Relaxed structures from a DFT study of one NO molecule in hydrogenated amorphous silicon carbide (SiC:H) with 42% H (modelled as Si40C44H60)

They can include metastable forms, forms that only their symmetry keeps from distorting, and reference structures, such as a clean host or a free molecule. Many lattices were held, and may come from another functional. Learned potentials proposed many of the starting structures, and made any amorphous part.

A cell of the film with one added NO (44 C, 60 H, 1 N, 1 O and 40 Si atoms, net moment 1 μB), relaxed in r2SCAN+rVV10:
146
Lattice="11.3069 0.6532 0.2007 0.643 11.8084 0.0345 0.1989 0.0314 11.1319" pbc="T T T"
Si 8.942 5.255 0.346
C 3.967 2.881 0.407
H 11.139 6.165 0.535
H 3.045 10.403 0.462
C 10.313 12.177 0.545
H 3.568 1.887 0.614
H 1.628 6.123 0.687
Si 9.076 2.145 0.794
C 7.154 2.27 0.772
Si 5.7 5.44 0.942
H 5.418 6.908 0.938
Si 1.455 8.535 0.876
O 1.046 2.229 1.122
C 10.852 9.274 1.054
Si 6.553 0.573 1.232
C 10.335 6.087 1.277
H 1.57 4.595 1.584
C 7.45 5.122 1.618
H 5.533 10.256 1.658
H 5.208 0.706 1.806
Si 3.977 4.073 1.835
N 0.667 1.45 1.911
C 8.188 8.241 1.854
Si 10.077 7.822 2.037
Si 10.069 10.938 2.001
H 10.715 5.438 2.074
H 3.102 1.008 2.159
Si 7.481 3.343 2.288
C 2.286 4.661 2.401
C 9.282 2.814 2.535
C 8.219 11.415 2.535
C 2.147 8.553 2.604
H 10.023 3.603 2.658
Si 7.562 6.643 2.683
C 5.62 9.969 2.716
H 2.304 5.673 2.804
H 2.834 7.72 2.798
H 5.023 9.058 2.794
H 2.709 9.482 2.765
Si 7.495 9.727 3.008
C 3.456 1.079 3.188
H 1.931 3.987 3.187
H 9.388 2.093 3.346
H 0.463 6.221 3.269
Si 4.615 2.601 3.455
H 5.331 5.865 3.485
C 6.524 2.486 3.599
H 5.405 7.612 3.635
H 8.676 6.426 3.654
C 5.999 6.705 3.724
H 2.568 1.289 3.811
C 11.011 7.614 3.773
Si 0.727 8.554 3.8
C 10.9 10.685 3.757
Si 4.843 11.28 3.853
H 11.51 11.576 3.997
Si 7.087 0.738 4.064
H 8.055 4.886 4.557
H 3.79 10.565 4.64
H 3.315 5.628 4.903
C 8.037 9.642 4.909
H 0.94 4.263 4.985
C 6.143 11.919 4.995
H 9.284 1.311 5.171
C 4.496 3.188 5.217
H 1.304 8.69 5.167
Si 9.64 10.683 5.215
Si 6.394 3.344 5.256
C 8.454 0.619 5.357
C 7.463 4.841 5.487
Si 6.596 6.49 5.468
Si 10.4 7.171 5.602
H 1.46 2.751 5.687
C 1.473 3.838 5.847
Si 3.259 4.432 5.796
Si 8.284 8.022 5.836
Si 6.713 10.502 6.043
Si 4.876 1.515 6.071
H 9.471 3.33 6.125
H 2.598 0.736 6.293
H 11.48 7.888 6.327
H 5.627 9.501 6.293
H 5.478 6.569 6.444
C 6.529 2.135 6.644
Si 8.807 4.514 6.75
C 3.376 0.976 7.03
H 10.921 9.5 7.008
C 10.206 10.325 6.995
H 0.766 11.719 7.015
Si 7.771 0.845 7.107
H 3.625 4.954 7.133
C 10.164 5.805 7.064
H 11.1 2.51 7.287
Si 0.412 4.165 7.38
H 2.64 7.986 7.46
H 2.977 1.765 7.677
C 8.347 8.137 7.709
C 7.42 11.144 7.692
H 4.162 11.886 7.663
H 5.458 4.275 7.832
Si 11.044 11.649 8.011
Si 6.412 3.166 8.078
Si 8.739 9.851 8.133
C 11.095 3.15 8.172
H 7.373 7.905 8.151
H 11.492 8.42 8.235
H 6.532 6.255 8.32
C 8.059 3.997 8.383
Si 9.653 7.004 8.549
H 3.164 10.597 8.463
H 0.544 2.063 8.644
C 2.751 7.898 8.553
C 9 0.993 8.683
H 3.811 7.668 8.743
H 2.45 4.269 8.769
C 1.494 4.807 8.836
H 4.595 2.159 9.041
Si 9.449 2.905 9.054
C 11.209 7.884 9.155
Si 2.358 9.631 9.235
Si 6.477 11.917 9.227
C 5.657 1.971 9.261
Si 7.299 5.466 9.309
Si 1.614 6.617 9.339
H 5.136 11.284 9.346
C 11.861 10.77 9.419
H 0.986 4.38 9.721
H 5.02 4.909 9.888
C 9.129 9.767 9.973
C 8.624 6.528 10.132
H 0.851 0.748 10.194
Si 10.858 9.359 10.231
Si 9.181 11.634 10.311
C 5.981 4.736 10.396
Si 0.909 11.255 10.644
H 3.596 3.309 10.683
H 6.715 8.534 10.697
Si 5.918 2.885 10.833
C 9.797 3.563 10.81
C 7.369 11.565 10.799
H 10.892 3.67 10.867
Si 8.168 8.324 10.965
H 7.182 10.511 11
C 2.128 6.943 11.135
H 3.233 6.932 11.144
C 2.338 10.068 11.1

A cell of the film with one added NO (44 C, 60 H, 1 N, 1 O and 40 Si atoms, net moment 1 μB), relaxed in r2SCAN+rVV10:
146
Lattice="11.3069 0.6532 0.2007 0.643 11.8084 0.0345 0.1989 0.0314 11.1319" pbc="T T T"
Si 8.969 5.223 0.359
C 4.055 2.926 0.492
H 3.02 10.325 0.522
H 11.163 6.144 0.566
C 10.289 12.12 0.572
H 1.652 6.076 0.695
H 3.653 1.97 0.829
Si 9.101 2.103 0.812
C 7.187 2.243 0.79
Si 5.742 5.452 0.948
H 5.49 6.924 0.932
Si 1.445 8.487 0.89
C 10.85 9.232 1.066
Si 6.562 0.551 1.242
C 10.351 6.057 1.298
H 1.607 4.375 1.472
C 7.478 5.1 1.634
H 5.539 10.229 1.659
H 5.218 0.694 1.822
Si 4.027 4.128 1.894
C 8.193 8.216 1.865
Si 10.055 10.893 2.018
H 10.723 5.409 2.097
Si 10.079 7.789 2.053
H 3 1.052 2.233
Si 7.529 3.322 2.306
C 2.247 4.54 2.342
C 9.324 2.776 2.538
H 10.119 3.518 2.622
C 2.152 8.498 2.612
C 8.219 11.386 2.551
H 2.108 5.553 2.719
Si 7.58 6.62 2.7
C 5.619 9.956 2.722
H 2.816 7.645 2.803
H 5.012 9.053 2.815
H 2.739 9.411 2.772
Si 7.494 9.703 3.022
H 1.923 3.842 3.121
C 3.457 1.106 3.224
H 0.46 6.189 3.285
H 9.419 2.054 3.35
Si 4.646 2.609 3.48
H 5.346 5.855 3.503
C 6.555 2.474 3.613
H 8.696 6.411 3.671
C 6.02 6.688 3.741
H 5.435 7.601 3.654
C 11.014 7.587 3.789
Si 0.736 8.522 3.811
C 10.908 10.65 3.762
Si 4.854 11.287 3.848
H 2.624 1.306 3.921
H 11.515 11.545 3.997
Si 7.106 0.718 4.072
H 8.085 4.869 4.576
H 3.797 10.571 4.63
H 3.323 5.585 4.84
C 8.048 9.616 4.919
H 0.962 4.243 4.985
C 6.164 11.905 4.995
H 9.313 1.281 5.164
C 4.532 3.18 5.243
H 1.318 8.666 5.175
Si 9.653 10.655 5.224
Si 6.426 3.326 5.274
C 8.48 0.596 5.36
C 7.491 4.822 5.504
Si 6.616 6.466 5.485
Si 10.413 7.146 5.618
H 1.49 2.732 5.685
C 1.498 3.818 5.846
Si 3.281 4.425 5.784
Si 8.298 7.999 5.85
Si 6.729 10.487 6.049
Si 4.903 1.497 6.075
H 9.493 3.303 6.136
H 2.656 0.658 6.2
H 11.498 7.861 6.338
H 5.637 9.495 6.307
H 5.495 6.541 6.458
C 6.556 2.111 6.658
Si 8.833 4.487 6.764
C 3.377 0.948 6.975
H 10.95 9.476 7.011
C 10.229 10.296 7.001
H 0.793 11.685 7.043
Si 7.803 0.823 7.111
H 3.637 5.003 7.102
C 10.188 5.778 7.075
H 11.123 2.482 7.29
Si 0.438 4.138 7.383
H 2.655 7.97 7.478
H 2.924 1.754 7.557
C 8.366 8.109 7.721
C 7.458 11.125 7.688
H 4.148 11.888 7.654
H 5.486 4.248 7.848
Si 11.06 11.618 8.027
Si 6.442 3.139 8.094
Si 8.761 9.824 8.137
C 11.125 3.121 8.177
H 7.392 7.883 8.167
H 11.508 8.391 8.246
H 6.566 6.225 8.322
C 8.089 3.969 8.399
H 3.169 10.58 8.5
H 0.579 2.034 8.642
Si 9.672 6.974 8.558
C 2.765 7.877 8.571
C 9.022 0.965 8.699
H 2.484 4.246 8.764
C 1.524 4.778 8.836
H 3.825 7.651 8.761
H 4.632 2.152 9.042
Si 9.481 2.876 9.069
C 11.225 7.851 9.164
Si 6.509 11.887 9.218
C 5.686 1.95 9.285
Si 7.327 5.441 9.317
Si 1.632 6.586 9.346
Si 2.359 9.603 9.258
H 5.204 11.191 9.254
C 11.861 10.728 9.435
H 1.018 4.343 9.719
O 2.801 1.089 9.873
H 5.05 4.887 9.902
C 9.136 9.734 9.981
C 8.649 6.499 10.144
Si 10.86 9.318 10.241
H 0.667 0.743 10.252
Si 9.182 11.597 10.327
C 6.012 4.724 10.411
H 6.727 8.501 10.697
Si 0.86 11.203 10.674
H 3.624 3.284 10.783
C 9.828 3.525 10.827
C 7.37 11.536 10.809
N 3.135 0.613 10.889
Si 5.962 2.872 10.857
H 10.925 3.624 10.907
Si 8.179 8.294 10.973
H 7.18 10.482 11.013
C 2.14 6.904 11.145
C 2.319 10.035 11.123
H 3.246 6.912 11.154

A cell of the film with one added NO (44 C, 60 H, 1 N, 1 O and 40 Si atoms, net moment 1 μB), relaxed in r2SCAN+rVV10:
146
Lattice="11.3069 0.6532 0.2007 0.643 11.8084 0.0345 0.1989 0.0314 11.1319" pbc="T T T"
C 3.986 2.893 0.41
Si 8.959 5.262 0.371
H 2.971 10.481 0.51
H 3.582 1.901 0.619
H 11.15 6.174 0.584
C 10.286 12.197 0.565
H 1.609 6.15 0.687
Si 9.074 2.161 0.817
C 7.158 2.292 0.792
Si 1.445 8.562 0.895
Si 5.702 5.468 0.962
H 5.44 6.937 0.982
C 10.841 9.293 1.07
Si 6.541 0.599 1.247
C 10.337 6.1 1.316
H 1.555 4.414 1.436
C 7.454 5.141 1.635
H 5.528 10.281 1.673
H 5.197 0.737 1.826
Si 3.965 4.085 1.835
C 8.193 8.261 1.878
Si 10.05 10.958 2.018
H 10.706 5.459 2.123
Si 10.084 7.84 2.064
H 3.005 1.074 2.206
Si 7.499 3.366 2.311
C 2.205 4.549 2.304
C 9.294 2.825 2.546
H 10.085 3.571 2.638
C 2.143 8.55 2.621
C 8.206 11.438 2.552
H 2.101 5.562 2.69
Si 7.565 6.659 2.701
C 5.611 9.996 2.732
H 2.789 7.682 2.809
H 5.011 9.087 2.806
H 2.75 9.449 2.78
Si 7.483 9.755 3.029
H 1.862 3.854 3.078
C 3.428 1.119 3.213
H 0.465 6.252 3.301
H 9.392 2.094 3.35
Si 4.608 2.629 3.465
H 5.334 5.892 3.501
C 6.52 2.516 3.61
H 5.414 7.64 3.645
H 8.682 6.451 3.671
C 6.003 6.73 3.741
C 11.012 7.646 3.797
Si 0.727 8.587 3.818
C 10.891 10.712 3.77
H 2.577 1.321 3.888
Si 4.828 11.314 3.86
H 11.495 11.608 4.012
Si 7.076 0.767 4.079
H 8.059 4.914 4.571
H 3.777 10.595 4.646
H 3.282 5.628 4.808
C 8.027 9.669 4.927
H 0.923 4.268 4.979
C 6.129 11.952 5.007
H 9.269 1.344 5.185
C 4.494 3.224 5.226
H 1.301 8.733 5.185
Si 9.629 10.712 5.23
Si 6.391 3.375 5.265
C 8.443 0.647 5.371
C 7.467 4.868 5.5
Si 6.598 6.516 5.486
Si 10.398 7.207 5.621
H 1.469 2.773 5.701
C 1.468 3.862 5.844
Si 3.247 4.476 5.762
Si 8.28 8.052 5.857
Si 4.868 1.552 6.083
H 9.48 3.361 6.139
Si 6.698 10.533 6.058
H 2.579 0.812 6.29
H 11.477 7.926 6.345
H 5.613 9.531 6.304
H 5.48 6.593 6.462
C 6.523 2.17 6.654
Si 8.813 4.545 6.762
C 3.365 1.003 7.033
H 10.913 9.534 7.023
C 10.195 10.356 7.009
Si 7.758 0.875 7.121
H 3.613 5.064 7.072
C 10.17 5.838 7.072
H 12.047 12.413 7.206
H 11.108 2.542 7.302
Si 0.418 4.197 7.384
H 2.507 8.086 7.465
H 4.144 11.881 7.618
H 2.983 1.764 7.723
C 8.345 8.162 7.731
C 7.409 11.173 7.708
H 5.463 4.316 7.843
Si 11.028 11.689 8.016
Si 6.419 3.206 8.086
Si 8.727 9.88 8.147
C 11.102 3.183 8.187
H 7.37 7.934 8.175
H 11.492 8.463 8.238
H 6.559 6.286 8.339
C 8.069 4.03 8.396
C 2.706 7.967 8.543
Si 9.665 7.033 8.555
H 3.774 7.733 8.638
H 3.195 10.655 8.553
C 8.988 1.025 8.696
H 0.554 2.098 8.657
H 2.473 4.332 8.749
C 1.507 4.853 8.828
H 4.619 2.199 9.056
Si 9.454 2.935 9.069
C 11.207 7.93 9.158
Si 6.464 11.956 9.239
C 5.682 2.012 9.272
Si 7.316 5.497 9.33
Si 1.611 6.663 9.341
Si 2.346 9.69 9.279
H 5.096 11.403 9.338
C 11.854 10.835 9.427
H 1.014 4.414 9.716
H 5.039 4.945 9.899
N 5.474 8.784 9.978
C 9.134 9.8 9.987
C 8.671 6.538 10.15
Si 10.867 9.403 10.238
H 0.825 0.823 10.304
Si 9.165 11.665 10.328
C 5.996 4.771 10.415
H 6.819 8.463 10.63
H 3.617 3.327 10.688
Si 0.873 11.305 10.674
Si 5.934 2.914 10.846
C 9.807 3.575 10.831
C 7.349 11.584 10.813
H 10.904 3.669 10.907
O 4.716 8.968 10.878
Si 8.281 8.322 10.999
H 7.175 10.526 11.01
C 2.118 6.974 11.14
H 3.221 6.962 11.156
C 2.273 10.13 11.15
